Relaxed structures from a DFT study of P on Si's site next to a vacancy of C in SiC (P63mc)

They can include metastable forms and reference structures, such as a clean host or a free molecule. Learned potentials proposed many of the starting structures, and made any amorphous part.

A periodic cell (C199PSi199, charge +1), relaxed in HSE06:
399
Lattice="15.3638 0 0 -7.6819 13.3055 0 0 0 20.1123" pbc="T T T"
Si 6.146 0 0
Si 9.218 0 0
Si 7.682 2.661 0
Si 6.146 5.323 -0.001
Si 9.217 5.323 -0.001
Si -4.611 7.984 -0.001
Si 4.61 7.984 -0.001
Si 7.682 7.983 -0.001
Si -6.146 10.643 -0.001
Si -3.073 10.644 0
Si 0 10.645 0
Si 3.072 10.644 0
Si 6.145 10.643 -0.001
C 6.145 0 1.887
C 9.218 0 1.887
C 1.538 2.66 1.876
C 4.611 2.662 1.882
C 7.682 2.661 1.887
C 10.752 2.662 1.882
C 13.825 2.66 1.876
C 0 5.325 1.876
C 3.076 5.324 1.879
C 6.146 5.323 1.885
C 9.217 5.323 1.885
C 12.288 5.324 1.879
C -4.61 7.984 1.885
C -1.538 7.985 1.882
C 1.538 7.985 1.882
C 4.61 7.984 1.885
C 7.682 7.983 1.885
C -6.146 10.643 1.885
C -3.073 10.644 1.887
C 0 10.645 1.887
C 3.072 10.644 1.887
C 6.145 10.643 1.885
C -4.609 13.303 1.882
C 4.608 13.303 1.882
C 7.682 13.302 1.879
Si 0 1.771 2.493
Si 3.077 1.772 2.501
Si 6.146 1.774 2.514
Si 9.218 1.774 2.514
Si 12.287 1.772 2.501
Si -1.54 4.437 2.493
Si 1.539 4.437 2.493
Si 4.61 4.435 2.509
Si 7.682 4.435 2.513
Si 10.753 4.435 2.509
Si -3.074 7.097 2.509
Si 0 7.101 2.501
Si 3.073 7.097 2.509
Si 6.146 7.096 2.513
Si 9.218 7.096 2.513
Si -4.61 9.757 2.513
Si -1.537 9.758 2.514
Si 1.536 9.758 2.514
Si 4.609 9.757 2.513
Si 7.682 9.757 2.513
Si -6.145 12.417 2.509
Si -3.073 12.418 2.514
Si 0 12.418 2.515
Si 3.072 12.418 2.514
Si 6.145 12.417 2.509
C 0 1.77 4.381
C 3.077 1.771 4.39
C 6.145 1.775 4.409
C 9.219 1.775 4.409
C 12.286 1.771 4.39
C -1.54 4.437 4.381
C 1.54 4.437 4.381
C 4.609 4.435 4.403
C 7.682 4.436 4.407
C 10.754 4.435 4.403
C -3.073 7.096 4.403
C 0 7.102 4.39
C 3.073 7.096 4.403
C 6.145 7.096 4.406
C 9.218 7.096 4.406
C -4.61 9.757 4.407
C -1.537 9.756 4.409
C 1.537 9.756 4.409
C 4.609 9.757 4.407
C 7.682 9.757 4.406
C -6.146 12.418 4.403
C -3.074 12.418 4.409
C 0 12.418 4.409
C 3.074 12.418 4.409
C 6.145 12.418 4.403
Si 0 0 5.014
Si 3.07 0.002 5.02
Si 6.144 0 5.027
Si 9.219 0 5.027
Si 12.293 0.002 5.02
Si -1.536 2.661 4.975
Si 1.536 2.661 4.975
Si 4.606 2.662 5.02
Si 7.682 2.662 5.027
Si 10.758 2.662 5.02
Si -3.073 5.322 5.014
Si 0 5.322 4.975
Si 3.072 5.322 5.014
Si 6.145 5.323 5.024
Si 9.218 5.323 5.024
Si -4.61 7.983 5.024
Si -1.536 7.98 5.02
Si 1.535 7.98 5.02
Si 4.609 7.983 5.024
Si 7.682 7.983 5.025
Si -6.146 10.644 5.024
Si -3.074 10.644 5.027
Si 0 10.643 5.027
Si 3.074 10.644 5.027
Si 6.146 10.644 5.024
C 0 0.006 6.907
C 3.062 0.014 6.914
C 6.142 0.002 6.915
C 9.221 0.002 6.915
C 12.301 0.014 6.914
C -1.508 2.678 6.852
C 1.508 2.678 6.852
C 4.592 2.663 6.914
C 7.682 2.663 6.916
C 10.772 2.663 6.914
C -3.068 5.319 6.907
C 0 5.289 6.852
C 3.068 5.319 6.907
C 6.143 5.322 6.913
C 9.221 5.322 6.913
C -4.608 7.981 6.913
C -1.53 7.967 6.914
C 1.529 7.967 6.914
C 4.607 7.981 6.913
C 7.682 7.983 6.914
C -6.147 10.647 6.913
C -3.074 10.644 6.916
C 0 10.641 6.915
C 3.074 10.644 6.916
C 6.146 10.647 6.913
Si 1.521 0.905 7.53
Si 4.604 0.89 7.54
Si 7.682 0.888 7.541
Si 10.759 0.89 7.54
Si 13.842 0.905 7.53
P 0 3.548 7.476
Si 6.138 3.55 7.539
Si 9.225 3.55 7.539
Si 3.05 3.552 7.53
Si 12.314 3.552 7.53
Si -1.529 6.187 7.53
Si 1.528 6.187 7.53
Si 4.606 6.208 7.539
Si 7.682 6.209 7.541
Si 10.757 6.208 7.539
Si -3.071 8.864 7.539
Si 0 8.865 7.54
Si 3.07 8.864 7.539
Si 6.145 8.871 7.541
Si 9.218 8.871 7.541
Si -4.614 11.537 7.539
Si -1.537 11.531 7.541
Si 1.537 11.531 7.541
Si 4.614 11.537 7.539
Si 7.682 11.534 7.539
C 1.501 0.936 9.431
C 4.602 0.891 9.433
C 7.682 0.888 9.434
C 10.761 0.891 9.433
C 13.863 0.936 9.431
C 6.13 3.548 9.433
C 9.233 3.548 9.433
C 3.012 3.554 9.431
C 12.351 3.554 9.431
C -1.512 6.154 9.431
C 1.511 6.154 9.431
C 4.601 6.205 9.434
C 7.682 6.207 9.434
C 10.762 6.205 9.434
C -3.066 8.857 9.433
C 0 8.862 9.433
C 3.065 8.857 9.433
C 6.143 8.871 9.434
C 9.22 8.871 9.434
C -4.617 11.544 9.433
C -1.537 11.531 9.434
C 1.537 11.531 9.434
C 4.617 11.544 9.433
C 7.682 11.54 9.434
Si 0 0.003 10.064
Si 3.068 0.018 10.061
Si 6.144 0.001 10.056
Si 9.219 0.001 10.056
Si 12.295 0.019 10.061
Si -1.511 2.676 10.143
Si 1.511 2.675 10.143
Si 4.591 2.656 10.061
Si 7.682 2.659 10.056
Si 10.773 2.656 10.061
Si -3.071 5.321 10.064
Si -0.001 5.294 10.143
Si 3.07 5.321 10.064
Si 6.143 5.323 10.057
Si 9.22 5.323 10.057
Si -4.609 7.981 10.057
Si -1.523 7.97 10.061
Si 1.522 7.97 10.061
Si 4.608 7.981 10.057
Si 7.682 7.983 10.056
Si -6.148 10.646 10.057
Si -3.072 10.645 10.056
Si 0 10.643 10.056
Si 3.071 10.645 10.056
Si 6.147 10.646 10.057
C 0 0.004 11.948
C 3.068 0.005 11.943
C 6.144 0.001 11.94
C 9.22 0.001 11.94
C 12.296 0.005 11.943
C 4.602 2.663 11.943
C 7.682 2.663 11.939
C 10.761 2.663 11.943
C -3.069 5.32 11.948
C 3.069 5.32 11.948
C 6.144 5.322 11.942
C 9.219 5.322 11.942
C -4.609 7.982 11.942
C -1.535 7.977 11.943
C 1.534 7.977 11.943
C 4.608 7.982 11.942
C 7.682 7.983 11.941
C -6.146 10.645 11.942
C -3.074 10.644 11.939
C 0 10.643 11.94
C 3.074 10.644 11.939
C 6.146 10.645 11.942
C -1.536 2.662 11.993
C 1.535 2.662 11.993
C 0 5.321 11.993
Si 0 1.765 12.61
Si 3.081 1.769 12.592
Si 6.146 1.775 12.571
Si 9.218 1.775 12.571
Si 12.282 1.769 12.592
Si -1.545 4.44 12.61
Si 1.544 4.44 12.61
Si 4.611 4.437 12.577
Si 7.682 4.436 12.572
Si 10.753 4.437 12.577
Si -3.075 7.097 12.577
Si 0 7.107 12.592
Si 3.075 7.097 12.577
Si 6.146 7.097 12.573
Si 9.217 7.097 12.573
Si -4.61 9.757 12.572
Si -1.537 9.758 12.571
Si 1.537 9.758 12.571
Si 4.61 9.757 12.572
Si 7.682 9.757 12.573
Si -6.146 12.416 12.577
Si -3.073 12.418 12.571
Si 0 12.418 12.57
Si 3.073 12.418 12.571
Si 6.146 12.416 12.577
C 0 1.772 14.485
C 3.076 1.772 14.475
C 6.145 1.775 14.461
C 9.218 1.775 14.461
C 12.287 1.772 14.475
C -1.539 4.436 14.485
C 1.538 4.436 14.485
C 4.609 4.435 14.465
C 7.682 4.435 14.462
C 10.754 4.435 14.465
C -3.073 7.096 14.465
C 0 7.1 14.475
C 3.072 7.096 14.465
C 6.145 7.096 14.462
C 9.218 7.096 14.462
C -4.61 9.757 14.462
C -1.537 9.757 14.461
C 1.537 9.757 14.461
C 4.609 9.757 14.462
C 7.682 9.757 14.462
C -6.146 12.418 14.465
C -3.074 12.418 14.461
C 0 12.418 14.46
C 3.073 12.418 14.461
C 6.145 12.418 14.465
Si 6.145 0 15.084
Si 9.218 0 15.084
Si 1.539 2.659 15.1
Si 4.613 2.662 15.091
Si 7.682 2.662 15.084
Si 10.751 2.662 15.091
Si 13.824 2.659 15.1
Si 0 5.326 15.1
Si 3.077 5.325 15.095
Si 6.147 5.323 15.086
Si 9.217 5.323 15.086
Si 12.286 5.325 15.095
Si -4.611 7.984 15.086
Si -1.539 7.986 15.091
Si 1.538 7.986 15.091
Si 4.61 7.984 15.086
Si 7.682 7.983 15.085
Si -6.146 10.643 15.086
Si -3.074 10.644 15.084
Si 0 10.645 15.084
Si 3.073 10.644 15.084
Si 6.145 10.643 15.086
Si -4.608 13.302 15.091
Si 4.607 13.302 15.091
Si 7.682 13.3 15.095
C 6.145 0 16.969
C 9.218 0 16.969
C 1.538 2.66 16.978
C 4.611 2.661 16.973
C 7.682 2.661 16.969
C 10.753 2.661 16.973
C 13.826 2.66 16.978
C 0 5.324 16.978
C 3.075 5.324 16.975
C 6.146 5.323 16.97
C 9.217 5.323 16.97
C 12.288 5.324 16.975
C -4.61 7.984 16.97
C -1.538 7.985 16.973
C 1.537 7.985 16.973
C 4.609 7.984 16.97
C 7.682 7.983 16.97
C -6.146 10.644 16.97
C -3.073 10.645 16.969
C 0 10.645 16.969
C 3.072 10.645 16.969
C 6.145 10.644 16.97
C -4.609 13.304 16.973
C 4.608 13.304 16.973
C 7.682 13.303 16.975
Si 1.537 0.884 17.602
Si 4.61 0.886 17.6
Si 7.682 0.887 17.599
Si 10.753 0.886 17.6
Si 13.826 0.884 17.602
Si 0 3.548 17.603
Si 3.075 3.549 17.602
Si 6.147 3.549 17.6
Si 9.216 3.549 17.6
Si 12.288 3.549 17.602
Si -1.539 6.211 17.602
Si 1.538 6.211 17.602
Si 4.612 6.211 17.601
Si 7.682 6.21 17.599
Si 10.752 6.211 17.601
Si -3.075 8.872 17.6
Si 0 8.872 17.6
Si 3.074 8.872 17.6
Si 6.146 8.87 17.599
Si 9.217 8.87 17.599
Si -4.609 11.529 17.6
Si -1.537 11.531 17.599
Si 1.536 11.531 17.599
Si 4.609 11.529 17.6
Si 7.682 11.528 17.601
C 1.537 0.885 19.49
C 4.61 0.887 19.49
C 7.682 0.887 19.491
C 10.754 0.887 19.49
C 13.827 0.885 19.49
C 0 3.548 19.49
C 3.075 3.549 19.49
C 6.147 3.549 19.49
C 9.216 3.549 19.49
C 12.289 3.549 19.49
C -1.538 6.211 19.49
C 1.538 6.211 19.49
C 4.611 6.211 19.49
C 7.682 6.21 19.49
C 10.752 6.211 19.49
C -3.074 8.871 19.49
C 0 8.871 19.49
C 3.074 8.871 19.49
C 6.146 8.87 19.49
C 9.218 8.87 19.49
C -4.609 11.53 19.49
C -1.537 11.531 19.491
C 1.536 11.531 19.491
C 4.609 11.53 19.49
C 7.682 11.529 19.49
Si 1.538 2.66 20.105
Si 4.611 2.661 20.109
Si 10.752 2.661 20.109
Si 13.826 2.66 20.105
Si 0 5.324 20.105
Si 3.075 5.324 20.107
Si 12.288 5.324 20.107
Si -1.538 7.985 20.109
Si 1.537 7.985 20.109
Si -4.608 13.303 20.109
Si 4.608 13.303 20.109
Si 7.682 13.302 20.107

A periodic cell (C199PSi199, net moment 1 μB), relaxed in HSE06:
399
Lattice="15.3638 0 0 -7.6819 13.3055 0 0 0 20.1123" pbc="T T T"
Si 3.071 0 0.001
Si 6.147 0.001 0
Si 9.219 0.001 -0.001
Si 12.289 0.001 0
Si 15.36 0 0.001
Si -1.538 2.663 0
Si 1.534 2.663 0
Si 4.61 2.663 0
Si 7.684 2.663 0
Si 10.755 2.662 -0.001
Si -3.072 5.323 -0.002
Si -0.001 5.323 -0.002
Si 3.072 5.323 -0.002
Si 6.146 5.323 -0.001
Si 9.219 5.323 -0.001
Si -4.609 7.982 0
Si -1.536 7.983 -0.002
Si 4.608 7.983 -0.002
Si 7.681 7.982 0
Si -3.073 10.643 0
Si 3.071 10.645 -0.002
Si 6.143 10.643 -0.001
Si 9.216 10.642 0.001
C 3.072 0 1.884
C 6.148 0.001 1.884
C 9.219 0.001 1.885
C 12.289 0 1.885
C 15.361 0 1.885
C -1.537 2.662 1.886
C 1.535 2.663 1.885
C 4.61 2.663 1.884
C 7.684 2.663 1.886
C 10.755 2.662 1.886
C -3.072 5.323 1.885
C -0.001 5.324 1.885
C 3.072 5.324 1.884
C 6.146 5.324 1.885
C 9.219 5.323 1.886
C -4.609 7.983 1.886
C -1.536 7.983 1.885
C 1.536 7.983 1.885
C 4.608 7.983 1.885
C 7.681 7.982 1.885
C -3.072 10.643 1.885
C 0.001 10.644 1.884
C 3.072 10.644 1.885
C 6.143 10.643 1.884
C 9.216 10.642 1.885
Si -0.001 1.775 2.512
Si 3.073 1.776 2.507
Si 6.147 1.775 2.511
Si 9.22 1.775 2.514
Si 12.291 1.775 2.514
Si -1.536 4.436 2.515
Si 1.536 4.437 2.512
Si 4.609 4.438 2.511
Si 7.683 4.437 2.514
Si 10.756 4.436 2.514
Si -3.072 7.097 2.515
Si 0 7.097 2.515
Si 3.072 7.097 2.513
Si 6.145 7.097 2.514
Si 9.218 7.097 2.514
Si -4.609 9.757 2.512
Si -1.535 9.757 2.512
Si 1.536 9.757 2.513
Si 4.607 9.757 2.513
Si 7.679 9.756 2.512
Si -6.148 12.418 2.508
Si -3.071 12.418 2.507
Si 0.002 12.418 2.511
Si 3.072 12.418 2.514
Si 6.143 12.417 2.512
C 0 1.775 4.403
C 3.074 1.777 4.395
C 6.148 1.776 4.401
C 9.22 1.775 4.406
C 12.292 1.775 4.407
C -1.536 4.436 4.407
C 1.536 4.438 4.403
C 4.61 4.439 4.402
C 7.683 4.437 4.406
C 10.756 4.436 4.407
C -3.072 7.097 4.407
C -0.001 7.096 4.408
C 3.072 7.097 4.406
C 6.145 7.097 4.406
C 9.219 7.098 4.407
C -4.609 9.758 4.403
C -1.534 9.757 4.403
C 1.536 9.757 4.406
C 4.607 9.757 4.406
C 7.679 9.756 4.402
C -6.148 12.418 4.395
C -3.07 12.418 4.395
C 0.003 12.418 4.402
C 3.073 12.419 4.406
C 6.142 12.417 4.402
Si 3.073 0.001 5.002
Si 6.149 0 5.016
Si 9.219 0.001 5.026
Si 12.291 0 5.027
Si -1.535 2.662 5.027
Si 1.538 2.664 5.017
Si 4.61 2.665 5.016
Si 7.684 2.663 5.025
Si 10.757 2.662 5.028
Si -3.072 5.323 5.029
Si 0 5.322 5.029
Si 3.073 5.323 5.026
Si 6.146 5.323 5.026
Si 9.22 5.324 5.027
Si -4.608 7.985 5.027
Si -1.537 7.984 5.029
Si 1.536 7.984 5.028
Si 4.608 7.983 5.027
Si 7.682 7.984 5.027
Si -3.07 10.645 5.017
Si 0.001 10.645 5.026
Si 3.072 10.644 5.027
Si 6.143 10.644 5.025
Si 9.215 10.644 5.016
Si 7.679 13.303 5.016
C 3.074 0.001 6.878
C 6.149 0 6.899
C 9.219 0.002 6.913
C 12.292 0.001 6.914
C -1.532 2.661 6.915
C 1.54 2.662 6.901
C 4.611 2.665 6.899
C 7.685 2.663 6.911
C 10.758 2.663 6.914
C -3.07 5.324 6.916
C 0.002 5.32 6.918
C 3.074 5.321 6.913
C 6.147 5.322 6.913
C 9.221 5.325 6.914
C -4.607 7.987 6.915
C -1.538 7.986 6.918
C 1.536 7.983 6.915
C 4.608 7.983 6.914
C 7.682 7.984 6.914
C -3.07 10.648 6.901
C -0.001 10.646 6.913
C 3.071 10.645 6.914
C 6.143 10.643 6.911
C 9.213 10.644 6.899
C 7.679 13.302 6.899
Si 1.54 0.882 7.501
Si 4.607 0.887 7.502
Si 7.681 0.889 7.537
Si 10.756 0.889 7.542
Si 13.831 0.886 7.539
Si 0.008 3.543 7.544
Si 3.076 3.546 7.536
Si 6.147 3.546 7.537
Si 12.296 3.549 7.544
Si 9.222 3.551 7.542
Si -1.534 6.211 7.546
Si 1.538 6.209 7.543
Si 4.61 6.208 7.542
Si 7.684 6.21 7.542
Si 10.758 6.213 7.544
Si -3.074 8.88 7.544
Si 0 8.873 7.543
Si 3.072 8.87 7.542
Si 6.145 8.87 7.541
Si 9.219 8.874 7.539
Si -4.612 11.538 7.501
Si -1.538 11.536 7.536
Si 1.535 11.533 7.542
Si 4.608 11.531 7.541
Si 7.68 11.531 7.533
C 1.572 0.855 9.387
C 4.571 0.866 9.386
C 7.67 0.891 9.43
C 10.756 0.889 9.434
C 13.842 0.884 9.433
C 0.022 3.528 9.441
C 3.078 3.54 9.43
C 6.143 3.537 9.43
C 12.302 3.549 9.437
C 9.224 3.552 9.433
C -1.53 6.213 9.44
C 1.54 6.207 9.435
C 4.61 6.205 9.434
C 7.684 6.21 9.434
C 10.76 6.218 9.437
C -3.08 8.9 9.441
C -0.001 8.876 9.435
C 3.071 8.87 9.434
C 6.144 8.869 9.433
C 9.222 8.885 9.433
C -1.541 11.541 9.43
C 1.533 11.535 9.434
C 4.607 11.531 9.433
C 7.678 11.529 9.428
C -4.619 11.579 9.386
Si 6.131 0.004 10.055
Si 9.213 0.003 10.055
Si 12.295 -0.001 10.055
Si 1.565 2.628 10.061
Si 4.605 2.648 10.055
Si -1.525 2.656 10.059
Si 7.687 2.664 10.054
Si 10.762 2.664 10.056
Si -3.067 5.326 10.058
Si 0.01 5.312 10.058
Si 3.075 5.314 10.054
Si 6.146 5.317 10.055
Si 9.224 5.327 10.056
Si -4.608 7.996 10.059
Si -1.54 7.998 10.058
Si 1.535 7.983 10.055
Si 4.607 7.98 10.055
Si 7.683 7.988 10.055
Si 3.069 10.645 10.055
Si 6.141 10.642 10.055
Si -6.149 10.661 10.054
Si -3.088 10.686 10.061
Si -0.006 10.651 10.054
Si -7.669 13.294 10.054
P -4.614 13.303 10.052
C 6.138 0.027 11.937
C 9.214 0.005 11.941
C 1.608 2.544 11.947
C 4.629 2.644 11.937
C -1.517 2.654 11.945
C 7.703 2.674 11.94
C 10.768 2.665 11.942
C -3.063 5.328 11.944
C 0.019 5.297 11.943
C 3.077 5.306 11.94
C 6.148 5.317 11.941
C 9.228 5.332 11.942
C -4.606 8.004 11.944
C -1.549 8.013 11.943
C 1.533 7.982 11.94
C 4.603 7.977 11.941
C 7.679 7.982 11.94
C 3.063 10.643 11.941
C 6.136 10.639 11.941
C 9.207 10.646 11.939
C -0.013 10.657 11.94
C -3.139 10.766 11.946
C 4.607 13.304 11.941
C 7.68 13.295 11.939
Si 3.198 1.595 12.631
Si 0.021 1.75 12.575
Si 6.171 1.79 12.567
Si 9.229 1.78 12.57
Si 12.302 1.773 12.571
Si -1.528 4.429 12.571
Si 1.57 4.378 12.572
Si 4.61 4.418 12.57
Si 7.692 4.443 12.57
Si 10.763 4.44 12.571
Si -3.075 7.107 12.571
Si -0.001 7.096 12.57
Si 3.067 7.086 12.57
Si 6.142 7.092 12.57
Si 9.222 7.107 12.571
Si -4.62 9.787 12.575
Si -1.57 9.816 12.572
Si 1.524 9.759 12.57
Si 4.599 9.752 12.57
Si 7.672 9.758 12.572
Si -6.16 12.409 12.62
Si -0.016 12.429 12.57
Si 3.067 12.418 12.57
Si 6.141 12.41 12.572
Si -3.17 12.618 12.63
C 0.004 1.766 14.467
C 3.081 1.768 14.509
C 6.152 1.778 14.463
C 9.222 1.777 14.462
C 12.294 1.773 14.463
C -1.535 4.433 14.462
C 1.54 4.421 14.461
C 4.611 4.428 14.462
C 7.686 4.438 14.462
C 10.757 4.437 14.462
C -3.075 7.1 14.462
C -0.003 7.095 14.46
C 3.069 7.091 14.461
C 6.143 7.094 14.461
C 9.218 7.1 14.463
C -4.615 9.765 14.467
C -1.547 9.768 14.461
C 1.529 9.758 14.461
C 4.604 9.755 14.462
C 7.677 9.755 14.464
C -6.164 12.408 14.51
C -3.075 12.429 14.508
C -0.006 12.425 14.462
C 3.069 12.418 14.461
C 6.14 12.416 14.464
Si 6.145 0.008 15.097
Si 9.215 0.003 15.082
Si 12.288 -0.001 15.084
Si -1.533 2.658 15.084
Si 1.541 2.652 15.092
Si 4.615 2.658 15.097
Si 7.686 2.664 15.085
Si 10.758 2.663 15.083
Si -3.071 5.324 15.082
Si 0.003 5.318 15.078
Si 3.074 5.314 15.082
Si 6.146 5.319 15.082
Si 9.221 5.325 15.083
Si -4.61 7.989 15.084
Si -1.54 7.989 15.078
Si 1.533 7.982 15.081
Si 4.606 7.98 15.082
Si 7.679 7.981 15.084
Si 3.068 10.644 15.082
Si 6.141 10.642 15.085
Si 9.209 10.638 15.101
Si -3.079 10.654 15.092
Si -0.007 10.65 15.082
Si -4.617 13.302 15.126
Si 7.671 13.301 15.101
C 6.147 0.005 16.981
C 9.217 0.001 16.969
C 12.288 0 16.97
C 15.356 0.001 16.984
C -1.537 2.661 16.971
C 1.534 2.659 16.979
C 4.614 2.661 16.981
C 7.685 2.663 16.971
C 10.756 2.662 16.969
C -3.072 5.323 16.968
C 0.001 5.321 16.966
C 3.073 5.32 16.969
C 6.146 5.321 16.969
C 9.22 5.323 16.97
C -4.61 7.984 16.971
C -1.537 7.986 16.966
C 1.535 7.983 16.968
C 4.607 7.982 16.969
C 7.68 7.982 16.97
C -3.077 10.644 16.978
C -0.003 10.646 16.969
C 3.07 10.644 16.968
C 6.142 10.643 16.971
C 9.215 10.638 16.984
C -4.616 13.302 17.001
Si 1.53 0.887 17.612
Si 4.609 0.887 17.609
Si 7.683 0.89 17.603
Si 10.753 0.888 17.598
Si 13.823 0.888 17.604
Si -0.001 3.548 17.6
Si 3.073 3.546 17.601
Si 6.148 3.549 17.603
Si 9.22 3.55 17.598
Si 12.292 3.549 17.598
Si -1.535 6.211 17.595
Si 1.536 6.208 17.596
Si 4.609 6.208 17.597
Si 7.682 6.208 17.598
Si 10.756 6.21 17.598
Si -3.074 8.87 17.6
Si -0.001 8.871 17.596
Si 3.071 8.87 17.597
Si 6.143 8.869 17.598
Si 9.217 8.866 17.604
Si -4.613 11.527 17.612
Si -1.539 11.533 17.601
Si 1.534 11.533 17.597
Si 4.606 11.531 17.598
Si 7.678 11.53 17.604
C 1.532 0.888 19.5
C 4.609 0.888 19.498
C 7.684 0.889 19.493
C 10.754 0.888 19.49
C 13.824 0.889 19.494
C -0.002 3.55 19.492
C 3.072 3.548 19.492
C 6.148 3.549 19.493
C 9.22 3.549 19.491
C 12.291 3.549 19.49
C -1.536 6.21 19.488
C 1.536 6.209 19.489
C 4.609 6.209 19.489
C 7.682 6.209 19.49
C 10.755 6.209 19.49
C -3.073 8.869 19.492
C -0.001 8.871 19.489
C 3.072 8.87 19.489
C 6.144 8.869 19.49
C 9.217 8.867 19.494
C -4.611 11.528 19.5
C -1.537 11.532 19.492
C 1.535 11.532 19.489
C 4.607 11.532 19.49
C 7.679 11.53 19.494
Si 1.535 7.983 20.11
Si 0 10.645 20.11
